Relaxed structures: amorphous B0.8Ba0.2O1.4 on 4H-SiC

The learned potential PET-MAD made the insulator by melting and quenching. DFT then relaxed each cell, the stacks only partly.

A periodic stack with two interfaces, and hydrogen caps where the channel is cut (B36Ba9C120H24O75Si120), relaxed in r2SCAN:
384
Lattice="9.2284 5.328 0 -9.2284 5.328 0 0 0 48.0488" pbc="T T T"
Si -0.041 0.038 0
Si 4.636 2.728 0.003
Si 6.12 5.28 0.006
Si 1.564 2.643 0.063
Si 3.069 5.379 0.058
Si 1.533 7.954 0.115
C -4.633 4.448 0.549
C -3.042 7.116 0.532
C 6.121 7.097 0.538
C -1.538 4.421 0.556
C 1.533 4.434 0.59
C -7.705 4.456 0.554
C -1.54 9.752 0.597
C 0.01 1.785 0.677
C 4.592 4.459 0.682
C -6.108 7.127 0.655
C 0.012 7.091 0.736
C 3.059 7.114 0.753
Si 0.001 1.777 2.534
Si -7.694 4.445 2.496
Si -4.621 4.44 2.488
Si -1.535 4.434 2.492
Si 1.536 4.44 2.506
Si 4.608 4.444 2.537
Si -6.139 7.109 2.526
Si -3.067 7.108 2.484
Si 6.142 7.101 2.482
Si -1.537 9.76 2.501
Si 0.001 7.101 2.559
Si 3.075 7.103 2.569
C -1.538 0.888 3.142
C 1.538 0.888 3.142
C -6.152 3.552 3.142
C -3.076 3.552 3.142
C 0 3.552 3.142
C 3.076 3.552 3.142
C 6.152 3.552 3.142
C -4.614 6.216 3.142
C -1.538 6.216 3.142
C 1.538 6.216 3.142
C 4.614 6.216 3.142
C 0 8.88 3.142
Si -1.538 0.888 5.036
Si 1.538 0.888 5.036
Si -6.152 3.552 5.036
Si -3.076 3.552 5.036
Si 0 3.552 5.036
Si 3.076 3.552 5.036
Si 6.152 3.552 5.036
Si -4.614 6.216 5.036
Si -1.538 6.216 5.036
Si 1.538 6.216 5.036
Si 4.614 6.216 5.036
Si 0 8.88 5.036
C -3.076 1.776 5.666
C 0 1.776 5.666
C 3.076 1.776 5.666
C -7.69 4.44 5.666
C -4.614 4.44 5.666
C -1.538 4.44 5.666
C 1.538 4.44 5.666
C 4.614 4.44 5.666
C 7.69 4.44 5.666
C -3.076 7.104 5.666
C 0 7.104 5.666
C 3.076 7.104 5.666
Si -3.076 1.776 7.554
Si 0 1.776 7.554
Si 3.076 1.776 7.554
Si -7.69 4.44 7.554
Si -4.614 4.44 7.554
Si -1.538 4.44 7.554
Si 1.538 4.44 7.554
Si 4.614 4.44 7.554
Si 7.69 4.44 7.554
Si -3.076 7.104 7.554
Si 0 7.104 7.554
Si 3.076 7.104 7.554
C 0 0 8.178
C -4.614 2.664 8.178
C -1.538 2.664 8.178
C 1.538 2.664 8.178
C 4.614 2.664 8.178
C -6.152 5.328 8.178
C -3.076 5.328 8.178
C 0 5.328 8.178
C 3.076 5.328 8.178
C 6.152 5.328 8.178
C -1.538 7.992 8.178
C 1.538 7.992 8.178
Si 0 0 10.071
Si -4.614 2.664 10.071
Si -1.538 2.664 10.071
Si 1.538 2.664 10.071
Si 4.614 2.664 10.071
Si -6.152 5.328 10.071
Si -3.076 5.328 10.071
Si 0 5.328 10.071
Si 3.076 5.328 10.071
Si 6.152 5.328 10.071
Si -1.538 7.992 10.071
Si 1.538 7.992 10.071
C -3.076 1.776 10.702
C 0 1.776 10.702
C 3.076 1.776 10.702
C -7.69 4.44 10.702
C -4.614 4.44 10.702
C -1.538 4.44 10.702
C 1.538 4.44 10.702
C 4.614 4.44 10.702
C 7.69 4.44 10.702
C -3.076 7.104 10.702
C 0 7.104 10.702
C 3.076 7.104 10.702
H -3.076 1.776 11.772
H 0 1.776 11.772
H 3.076 1.776 11.772
H -7.69 4.44 11.772
H -4.614 4.44 11.772
H -1.538 4.44 11.772
H 1.538 4.44 11.772
H 4.614 4.44 11.772
H 7.69 4.44 11.772
H -3.076 7.104 11.772
H 0 7.104 11.772
H 3.076 7.104 11.772
H -3.076 1.776 15.632
H 0 1.776 15.632
H 3.076 1.776 15.632
H -7.69 4.44 15.632
H -4.614 4.44 15.632
H -1.538 4.44 15.632
H 1.538 4.44 15.632
H 4.614 4.44 15.632
H 7.69 4.44 15.632
H -3.076 7.104 15.632
H 0 7.104 15.632
H 3.076 7.104 15.632
C -3.076 1.776 16.702
C 0 1.776 16.702
C 3.076 1.776 16.702
C -7.69 4.44 16.702
C -4.614 4.44 16.702
C -1.538 4.44 16.702
C 1.538 4.44 16.702
C 4.614 4.44 16.702
C 7.69 4.44 16.702
C -3.076 7.104 16.702
C 0 7.104 16.702
C 3.076 7.104 16.702
Si 0 0 17.333
Si -4.614 2.664 17.333
Si -1.538 2.664 17.333
Si 1.538 2.664 17.333
Si 4.614 2.664 17.333
Si -6.152 5.328 17.333
Si -3.076 5.328 17.333
Si 0 5.328 17.333
Si 3.076 5.328 17.333
Si 6.152 5.328 17.333
Si -1.538 7.992 17.333
Si 1.538 7.992 17.333
C 0 0 19.227
C -4.614 2.664 19.227
C -1.538 2.664 19.227
C 1.538 2.664 19.227
C 4.614 2.664 19.227
C -6.152 5.328 19.227
C -3.076 5.328 19.227
C 0 5.328 19.227
C 3.076 5.328 19.227
C 6.152 5.328 19.227
C -1.538 7.992 19.227
C 1.538 7.992 19.227
Si -3.076 1.776 19.85
Si 0 1.776 19.85
Si 3.076 1.776 19.85
Si -7.69 4.44 19.85
Si -4.614 4.44 19.85
Si -1.538 4.44 19.85
Si 1.538 4.44 19.85
Si 4.614 4.44 19.85
Si 7.69 4.44 19.85
Si -3.076 7.104 19.85
Si 0 7.104 19.85
Si 3.076 7.104 19.85
C -3.076 1.776 21.738
C 0 1.776 21.738
C 3.076 1.776 21.738
C -7.69 4.44 21.738
C -4.614 4.44 21.738
C -1.538 4.44 21.738
C 1.538 4.44 21.738
C 4.614 4.44 21.738
C 7.69 4.44 21.738
C -3.076 7.104 21.738
C 0 7.104 21.738
C 3.076 7.104 21.738
Si -1.538 0.888 22.369
Si 1.538 0.888 22.369
Si -6.152 3.552 22.369
Si -3.076 3.552 22.369
Si 0 3.552 22.369
Si 3.076 3.552 22.369
Si 6.152 3.552 22.369
Si -4.614 6.216 22.369
Si -1.538 6.216 22.369
Si 1.538 6.216 22.369
Si 4.614 6.216 22.369
Si 0 8.88 22.369
C -1.538 0.888 24.262
C 1.538 0.888 24.262
C -6.152 3.552 24.262
C -3.076 3.552 24.262
C 0 3.552 24.262
C 3.076 3.552 24.262
C 6.152 3.552 24.262
C -4.614 6.216 24.262
C -1.538 6.216 24.262
C 1.538 6.216 24.262
C 4.614 6.216 24.262
C 0 8.88 24.262
Si -0.008 1.785 24.922
Si -4.623 4.441 24.881
Si -1.53 4.443 24.905
Si 1.537 4.437 24.881
Si 4.606 4.446 24.893
Si -6.141 7.106 24.902
Si -3.073 7.093 24.895
Si -0.011 7.109 24.89
Si 3.084 7.109 24.882
Si 6.153 7.095 24.896
Si -1.53 9.771 24.89
Si 1.539 9.752 24.869
C 1.535 4.439 26.745
C 1.54 9.731 26.735
C -4.637 4.445 26.753
C -1.521 4.451 26.806
C 4.595 4.457 26.787
C 7.714 4.456 26.775
C -6.127 7.106 26.815
C -3.07 7.082 26.783
C -0.03 7.12 26.764
C 3.095 7.122 26.752
C 6.154 7.086 26.784
C -0.007 1.799 26.876
Si -4.604 2.673 27.393
Si 1.574 2.696 27.422
Si -9.176 5.312 27.365
Si -6.188 5.304 27.357
Si -3.09 5.296 27.394
Si 6.157 5.307 27.394
Si 0.025 5.358 27.409
Si 3.039 5.361 27.375
Si 1.532 7.949 27.386
Si -4.566 8.017 27.409
Si -1.555 8.009 27.42
Si -1.594 2.696 27.469
O 1.779 2.673 29.033
O -4.374 2.815 29.012
O -3.181 4.989 29.013
O 6.18 5.021 29.037
O -8.884 5.274 29.01
O -6.443 5.264 29.011
O 0.303 5.533 29.012
O 2.761 5.546 28.987
O 1.521 7.667 28.992
O -4.252 8.18 29.032
O -1.812 8.203 29.039
O -1.938 2.841 29.101
B 1.497 6.273 29.446
B -3.213 3.564 29.496
B -3.006 8.874 29.497
B -7.661 5.338 29.725
B 1.816 3.023 30.367
O 0.533 3.174 30.901
Ba 7.983 6.028 30.943
Ba -4.847 6.246 30.91
O 1.584 6.238 30.915
O -3.413 3.708 30.955
O 6.15 3.709 30.955
O -7.675 5.558 31.034
O 2.882 3.079 31.135
Ba 4.062 5.346 31.228
B -0.272 3.912 31.642
B 0.591 6.317 31.821
O -1.378 3.215 32.093
B -2.67 3.72 32.058
O -0.159 5.189 32.154
B -3.029 8.514 32.254
O 0.381 7.466 32.527
O -1.998 7.589 32.501
O 5.92 6.665 32.703
B -0.776 8.233 32.671
O -0.705 9.542 32.938
O 5.277 3.516 33.144
O -3.031 4.324 33.237
O -5.343 5.018 33.223
Ba -7.795 5.356 33.748
B -4.247 4.66 33.837
B 6.039 6.345 33.918
Ba -0.825 4.764 34.915
O -0.346 1.872 34.969
O 1.662 5.585 35.061
O 6.132 6.033 35.127
O -4.069 4.588 35.224
O -1.024 7.466 35.544
Ba 5.614 3.498 35.694
B 2.648 5.373 35.821
B -0.115 8.293 35.82
B -0.827 1.329 36.001
O 0.716 9.191 36.141
B -4.883 5.002 36.226
O -5.691 6.087 36.167
O 3.657 5.135 36.535
O -1.197 0.822 37.103
O 2.131 2.315 37.255
O -4.767 4.268 37.405
O -1.685 4.335 37.435
B -6.006 6.752 37.477
O 0.649 4.145 37.633
O -4.73 7.397 37.892
B -0.564 4.789 37.981
B 1.589 3.25 38.087
O -2.405 7.357 38.149
O -6.343 5.671 38.49
Ba -2.865 2.418 38.584
B -5.375 4.727 38.561
B -3.645 7.006 38.629
O -0.469 5.949 38.75
B -1.195 7.145 38.884
Ba 0.299 10.287 38.869
O 1.993 3.27 39.394
O -4.85 4.212 39.718
O -0.754 8.067 39.724
O -0.639 1.869 39.794
O -3.707 6.307 39.822
B -3.684 4.936 40.144
B 1.5 4.019 40.413
O -2.66 4.315 40.663
O 2.215 5.108 40.812
B -0.38 2.444 40.959
O 0.348 3.67 41.076
Ba -1.021 6.042 41.846
B 2.547 5.625 42.035
O -0.804 1.854 42.14
O 3.76 5.299 42.581
O 1.62 6.459 42.617
B -0.388 2.027 43.428
O 0.554 2.99 43.708
B 3.777 4.575 43.751
O -2.472 5.646 43.977
B 1.614 6.85 43.975
B 1.844 2.889 44.112
O 2.566 4.028 44.089
O -0.893 1.232 44.395
O 2.412 1.657 44.443
O 4.92 4.41 44.451
O 0.37 7.018 44.505
O 2.804 7.009 44.575
B -2.746 5.474 45.165
B -0.834 1.302 45.758
B 2.382 1.439 45.788
B 5.16 4.154 45.775
B 0.146 7.016 45.937
B 3.002 7.015 45.973
O -0.218 0.265 46.421
O -1.396 2.387 46.399
O 4.674 3.008 46.401
O 5.998 5.029 46.427
O -3.119 5.257 46.37
O -6.266 5.676 46.38
O 0.003 5.653 46.436
O -0.973 7.853 46.404
O 4.044 7.9 46.44
O 1.679 2.418 46.485
O 3.117 5.664 46.503
O 1.528 7.617 46.534
Si -1.522 2.619 48.035
Si -3.078 5.322 48.043
Si -6.169 5.384 48.013
Si 0.009 5.364 48.041
Si -1.421 7.97 47.992
Si 4.511 7.972 48.011

A periodic stack with two interfaces, and hydrogen caps where the channel is cut (B36Ba9C120H24O75Si120), relaxed in r2SCAN:
384
Lattice="9.2284 5.328 0 -9.2284 5.328 0 0 0 49.9432" pbc="T T T"
Si -9.199 5.343 0.025
Si -6.209 5.349 0.028
Si -3.047 5.278 0.041
Si 6.103 5.339 0.019
Si 1.582 7.981 0.037
Si 4.571 7.995 0.045
Si 3.104 5.313 0.072
Si -4.573 7.958 0.06
C 0.003 7.126 0.549
C -3.093 1.791 0.593
C -0.008 1.801 0.566
C 3.083 1.786 0.596
C -4.643 4.454 0.6
C 1.546 4.453 0.591
C 7.68 4.461 0.56
C -1.518 4.446 0.669
C 4.624 4.407 0.679
C -3.055 7.06 0.654
C 3.083 7.082 0.689
C 1.534 9.755 0.677
Si -3.079 1.778 2.509
Si -0.001 1.788 2.482
Si 3.075 1.78 2.5
Si -4.621 4.445 2.514
Si -1.528 4.442 2.522
Si 1.536 4.439 2.485
Si 4.613 4.431 2.542
Si 7.689 4.445 2.497
Si -3.07 7.089 2.53
Si 0 7.106 2.484
Si 3.075 7.098 2.547
Si 1.538 9.764 2.537
C -1.538 0.888 3.142
C 1.538 0.888 3.142
C -6.152 3.552 3.142
C -3.076 3.552 3.142
C 0 3.552 3.142
C 3.076 3.552 3.142
C 6.152 3.552 3.142
C -4.614 6.216 3.142
C -1.538 6.216 3.142
C 1.538 6.216 3.142
C 4.614 6.216 3.142
C 0 8.88 3.142
Si -1.538 0.888 5.036
Si 1.538 0.888 5.036
Si -6.152 3.552 5.036
Si -3.076 3.552 5.036
Si 0 3.552 5.036
Si 3.076 3.552 5.036
Si 6.152 3.552 5.036
Si -4.614 6.216 5.036
Si -1.538 6.216 5.036
Si 1.538 6.216 5.036
Si 4.614 6.216 5.036
Si 0 8.88 5.036
C -3.076 1.776 5.666
C 0 1.776 5.666
C 3.076 1.776 5.666
C -7.69 4.44 5.666
C -4.614 4.44 5.666
C -1.538 4.44 5.666
C 1.538 4.44 5.666
C 4.614 4.44 5.666
C 7.69 4.44 5.666
C -3.076 7.104 5.666
C 0 7.104 5.666
C 3.076 7.104 5.666
Si -3.076 1.776 7.554
Si 0 1.776 7.554
Si 3.076 1.776 7.554
Si -7.69 4.44 7.554
Si -4.614 4.44 7.554
Si -1.538 4.44 7.554
Si 1.538 4.44 7.554
Si 4.614 4.44 7.554
Si 7.69 4.44 7.554
Si -3.076 7.104 7.554
Si 0 7.104 7.554
Si 3.076 7.104 7.554
C 0 0 8.178
C -4.614 2.664 8.178
C -1.538 2.664 8.178
C 1.538 2.664 8.178
C 4.614 2.664 8.178
C -6.152 5.328 8.178
C -3.076 5.328 8.178
C 0 5.328 8.178
C 3.076 5.328 8.178
C 6.152 5.328 8.178
C -1.538 7.992 8.178
C 1.538 7.992 8.178
Si 0 0 10.071
Si -4.614 2.664 10.071
Si -1.538 2.664 10.071
Si 1.538 2.664 10.071
Si 4.614 2.664 10.071
Si -6.152 5.328 10.071
Si -3.076 5.328 10.071
Si 0 5.328 10.071
Si 3.076 5.328 10.071
Si 6.152 5.328 10.071
Si -1.538 7.992 10.071
Si 1.538 7.992 10.071
C -3.076 1.776 10.702
C 0 1.776 10.702
C 3.076 1.776 10.702
C -7.69 4.44 10.702
C -4.614 4.44 10.702
C -1.538 4.44 10.702
C 1.538 4.44 10.702
C 4.614 4.44 10.702
C 7.69 4.44 10.702
C -3.076 7.104 10.702
C 0 7.104 10.702
C 3.076 7.104 10.702
H -3.076 1.776 11.772
H 0 1.776 11.772
H 3.076 1.776 11.772
H -7.69 4.44 11.772
H -4.614 4.44 11.772
H -1.538 4.44 11.772
H 1.538 4.44 11.772
H 4.614 4.44 11.772
H 7.69 4.44 11.772
H -3.076 7.104 11.772
H 0 7.104 11.772
H 3.076 7.104 11.772
H -3.076 1.776 15.632
H 0 1.776 15.632
H 3.076 1.776 15.632
H -7.69 4.44 15.632
H -4.614 4.44 15.632
H -1.538 4.44 15.632
H 1.538 4.44 15.632
H 4.614 4.44 15.632
H 7.69 4.44 15.632
H -3.076 7.104 15.632
H 0 7.104 15.632
H 3.076 7.104 15.632
C -3.076 1.776 16.702
C 0 1.776 16.702
C 3.076 1.776 16.702
C -7.69 4.44 16.702
C -4.614 4.44 16.702
C -1.538 4.44 16.702
C 1.538 4.44 16.702
C 4.614 4.44 16.702
C 7.69 4.44 16.702
C -3.076 7.104 16.702
C 0 7.104 16.702
C 3.076 7.104 16.702
Si 0 0 17.333
Si -4.614 2.664 17.333
Si -1.538 2.664 17.333
Si 1.538 2.664 17.333
Si 4.614 2.664 17.333
Si -6.152 5.328 17.333
Si -3.076 5.328 17.333
Si 0 5.328 17.333
Si 3.076 5.328 17.333
Si 6.152 5.328 17.333
Si -1.538 7.992 17.333
Si 1.538 7.992 17.333
C 0 0 19.227
C -4.614 2.664 19.227
C -1.538 2.664 19.227
C 1.538 2.664 19.227
C 4.614 2.664 19.227
C -6.152 5.328 19.227
C -3.076 5.328 19.227
C 0 5.328 19.227
C 3.076 5.328 19.227
C 6.152 5.328 19.227
C -1.538 7.992 19.227
C 1.538 7.992 19.227
Si -3.076 1.776 19.85
Si 0 1.776 19.85
Si 3.076 1.776 19.85
Si -7.69 4.44 19.85
Si -4.614 4.44 19.85
Si -1.538 4.44 19.85
Si 1.538 4.44 19.85
Si 4.614 4.44 19.85
Si 7.69 4.44 19.85
Si -3.076 7.104 19.85
Si 0 7.104 19.85
Si 3.076 7.104 19.85
C -3.076 1.776 21.738
C 0 1.776 21.738
C 3.076 1.776 21.738
C -7.69 4.44 21.738
C -4.614 4.44 21.738
C -1.538 4.44 21.738
C 1.538 4.44 21.738
C 4.614 4.44 21.738
C 7.69 4.44 21.738
C -3.076 7.104 21.738
C 0 7.104 21.738
C 3.076 7.104 21.738
Si -1.538 0.888 22.369
Si 1.538 0.888 22.369
Si -6.152 3.552 22.369
Si -3.076 3.552 22.369
Si 0 3.552 22.369
Si 3.076 3.552 22.369
Si 6.152 3.552 22.369
Si -4.614 6.216 22.369
Si -1.538 6.216 22.369
Si 1.538 6.216 22.369
Si 4.614 6.216 22.369
Si 0 8.88 22.369
C -1.538 0.888 24.262
C 1.538 0.888 24.262
C -6.152 3.552 24.262
C -3.076 3.552 24.262
C 0 3.552 24.262
C 3.076 3.552 24.262
C 6.152 3.552 24.262
C -4.614 6.216 24.262
C -1.538 6.216 24.262
C 1.538 6.216 24.262
C 4.614 6.216 24.262
C 0 8.88 24.262
Si -0.006 1.78 24.92
Si 3.068 1.782 24.912
Si -7.691 4.441 24.903
Si -4.617 4.441 24.882
Si -1.531 4.438 24.865
Si 1.548 4.443 24.88
Si 4.616 4.434 24.872
Si 7.683 4.441 24.936
Si -3.074 7.094 24.875
Si -0.008 7.106 24.916
Si 3.076 7.095 24.858
Si 6.147 7.101 24.901
C -1.514 4.438 26.716
C 4.626 4.41 26.722
C 1.571 4.464 26.742
C -3.081 7.056 26.741
C 3.07 7.075 26.707
C -0.027 1.791 26.835
C 3.048 1.796 26.841
C -4.629 4.446 26.766
C 6.12 7.106 26.805
C 1.532 9.766 26.803
C 7.667 4.444 26.884
C -0.025 7.112 26.876
Si -3.052 5.274 27.349
Si 1.571 7.971 27.35
Si 4.556 7.994 27.342
Si -1.585 2.695 27.403
Si 1.501 2.729 27.447
Si -6.16 5.342 27.416
Si 0.027 5.292 27.371
Si 3.135 5.309 27.381
Si -4.589 7.976 27.352
Si 0.001 0.015 27.484
Si 6.085 5.33 27.458
Si -1.618 7.973 27.461
O -1.8 2.924 29.024
O -2.931 5.069 28.984
O 0.147 5.125 29.002
O -6.091 5.312 29.04
O 3.373 5.326 29.013
O -4.359 7.947 28.974
O 1.836 7.891 28.995
O 4.286 8.024 28.983
O 0.096 0.115 29.079
O 1.401 3.027 29.057
O 5.793 5.338 29.068
O -1.931 7.831 29.107
B 3.071 7.985 29.613
B -2.407 3.982 29.671
B -3.202 7.74 29.708
B 0.908 4.151 29.75
B 4.583 5.22 29.806
B -8.725 5.136 30.389
B -6.382 5.455 30.367
O -7.565 5.886 30.832
O -2.478 3.997 31.017
O 1.085 4.393 31.022
O -3.417 7.408 30.985
O 3.033 8.139 30.97
O 4.541 5.051 31.111
Ba 0.176 7.058 31.088
O -0.011 9.539 31.13
O -5.403 5.02 31.266
B -5.269 3.701 31.526
B -2.866 3.262 32.124
O -4.296 3.217 32.341
Ba 2.968 3.478 32.421
B -3.175 7.49 32.36
O -1.868 7.895 32.63
O -2.141 2.78 33.092
O -4.083 7.17 33.258
B -1.235 8.292 33.804
Ba 5.916 5.855 33.88
O 0.032 7.615 33.937
O 1.284 5.621 33.981
B 0.05 6.236 34.203
Ba -3.395 4.828 34.636
O 3.485 5.109 34.644
O -1.029 5.648 34.693
O -1.693 9.126 34.708
B 2.312 5.617 34.924
O -3.865 2.329 35.771
O 1.859 6.225 36.175
Ba -1.019 7.317 36.697
B -3.446 2.734 36.935
O -2.429 3.695 37.06
O -3.741 6.523 37.155
B 2.21 6.257 37.471
O 3.223 5.481 37.969
O -4.071 2.349 38.177
B -2.024 4.372 38.223
O -1.166 5.339 38.304
O 1.4 7.109 38.276
B -3.822 6.78 38.385
O -1.774 9.197 38.483
O 5.175 4.629 38.963
B 4.073 5.45 39.019
B -3.799 3.075 39.294
B 6.364 4.171 39.333
O -2.755 3.927 39.395
B 1.214 7.678 39.505
O -3.818 7.078 39.614
B -1.188 8.804 39.711
O -0.028 8.179 39.903
O 3.812 6.091 40.213
B 3.52 7.432 40.326
O -4.672 3.003 40.374
O 2.23 7.877 40.388
O -2.231 9.223 40.571
Ba -2.927 5.22 41.751
O -5.532 6.289 42.147
O -0.627 4.163 42.154
Ba 4.509 3.512 42.418
B 0.297 3.998 42.985
B -6.043 5.6 43.073
O -2.713 7.433 43.139
O 5.46 5.775 43.531
O 1.237 3.818 43.807
B -1.603 7.692 43.767
O -0.862 8.906 43.986
O -6.402 4.944 44.077
O -3.384 4.175 44.185
B 6.021 6.577 44.278
O -0.674 6.798 44.423
B 0.001 8.009 44.59
O 4.146 2.977 44.929
O -2.604 2.07 45.077
B -2.787 3.499 45.127
O 1.222 8.118 45.148
B 4.869 3.602 45.832
Ba -4.664 5.807 45.933
B 1.924 9.021 45.877
O -2.352 4.115 46.301
Ba 1.389 4.412 46.415
O 4.457 4.824 46.392
O -7.797 4.873 46.363
O -3.183 8.337 46.358
O 3.146 8.556 46.398
B -2.301 4.019 47.674
B -7.752 5.21 47.698
B 4.577 5.177 47.713
B -3.062 8.139 47.706
B 3.14 8.188 47.722
O 1.644 2.681 48.22
O -1.763 2.932 48.301
O -2.993 5.05 48.323
O -8.942 5.299 48.342
O -6.486 5.32 48.303
O -0.064 5.305 48.257
O 5.801 5.311 48.316
O -1.848 8.039 48.3
O 1.912 8.014 48.339
O 4.354 8.032 48.334
O 3.367 5.354 48.359
O -4.295 7.947 48.352
Si 1.555 2.694 49.801
Si 0.003 5.327 49.836
Si -1.553 2.712 49.937
Si -1.562 7.988 49.933
